Relaxed crystal structures

NaCaSi4 (R3m), relaxed in r2SCAN:
{"group": "R3m", "cell": {"a": 3.847, "c": 31.124}, "sites": [["Ca", "3a", 0, 0, 0.0802], ["Na", "3a", 0, 0, 0.918], ["Si", "3a", 0, 0, 0.1793], ["Si", "3a", 0, 0, 0.8183], ["Si", "3a", 0, 0, 0.3483], ["Si", "3a", 0, 0, 0.6556]]}
